Relaxed crystal structures

BaNiAs2 (Cmcm), relaxed in r2SCAN:
{"group": "Cmcm", "cell": {"a": 4.644, "b": 16.739, "c": 4.454}, "sites": [["Ba", "4c", 0, 0.1047, 0.25], ["Ni", "4c", 0, 0.309, 0.25], ["As", "4c", 0, 0.4547, 0.25], ["As", "4c", 0, 0.7493, 0.25]]}

ScNiB2 (Cmcm), relaxed in r2SCAN:
{"group": "Cmcm", "cell": {"a": 3.531, "b": 14.188, "c": 3.222}, "sites": [["Sc", "4c", 0, 0.0951, 0.25], ["B", "4c", 0, 0.3415, 0.25], ["B", "4c", 0, 0.468, 0.25], ["Ni", "4c", 0, 0.7472, 0.25]]}

ZrNiB2 (Cmcm), relaxed in r2SCAN:
{"group": "Cmcm", "cell": {"a": 3.483, "b": 14.383, "c": 3.291}, "sites": [["Zr", "4c", 0, 0.0957, 0.25], ["B", "4c", 0, 0.3394, 0.25], ["B", "4c", 0, 0.4676, 0.25], ["Ni", "4c", 0, 0.7493, 0.25]]}

HfNiB2 (Cmcm), relaxed in r2SCAN:
{"group": "Cmcm", "cell": {"a": 3.438, "b": 14.292, "c": 3.265}, "sites": [["Hf", "4c", 0, 0.0954, 0.25], ["B", "4c", 0, 0.3406, 0.25], ["B", "4c", 0, 0.4676, 0.25], ["Ni", "4c", 0, 0.7493, 0.25]]}

TaNiB2 (Cmcm), relaxed in r2SCAN:
{"group": "Cmcm", "cell": {"a": 3.322, "b": 14.094, "c": 3.22}, "sites": [["Ta", "4c", 0, 0.0933, 0.25], ["B", "4c", 0, 0.3407, 0.25], ["B", "4c", 0, 0.4672, 0.25], ["Ni", "4c", 0, 0.7507, 0.25]]}

WNiB2 (Cmcm), relaxed in r2SCAN:
{"group": "Cmcm", "cell": {"a": 3.237, "b": 14.042, "c": 3.187}, "sites": [["W", "4c", 0, 0.0883, 0.25], ["B", "4c", 0, 0.3406, 0.25], ["B", "4c", 0, 0.4673, 0.25], ["Ni", "4c", 0, 0.7475, 0.25]]}

TiNiB2 (Cmcm), relaxed in r2SCAN:
{"group": "Cmcm", "cell": {"a": 3.309, "b": 13.908, "c": 3.159}, "sites": [["Ti", "4c", 0, 0.0918, 0.25], ["B", "4c", 0, 0.3424, 0.25], ["B", "4c", 0, 0.4684, 0.25], ["Ni", "4c", 0, 0.7503, 0.25]]}

TaNiB2 (Cmcm), relaxed in PBEsol:
{"group": "Cmcm", "cell": {"a": 3.304, "b": 14.076, "c": 3.208}, "sites": [["Ta", "4c", 0, 0.0931, 0.25], ["B", "4c", 0, 0.3408, 0.25], ["B", "4c", 0, 0.4673, 0.25], ["Ni", "4c", 0, 0.7505, 0.25]]}

TaNiB2 (I41/amd), relaxed in r2SCAN:
{"group": "I4_1/amd", "origin": 1, "cell": {"a": 3.27, "c": 28.19}, "sites": [["Ta", "8e", 0, 0, 0.3285], ["Ni", "4a", 0, 0, 0], ["Ni", "4b", 0, 0, 0.5], ["B", "8e", 0, 0, 0.2047], ["B", "8e", 0, 0, 0.1414]]}
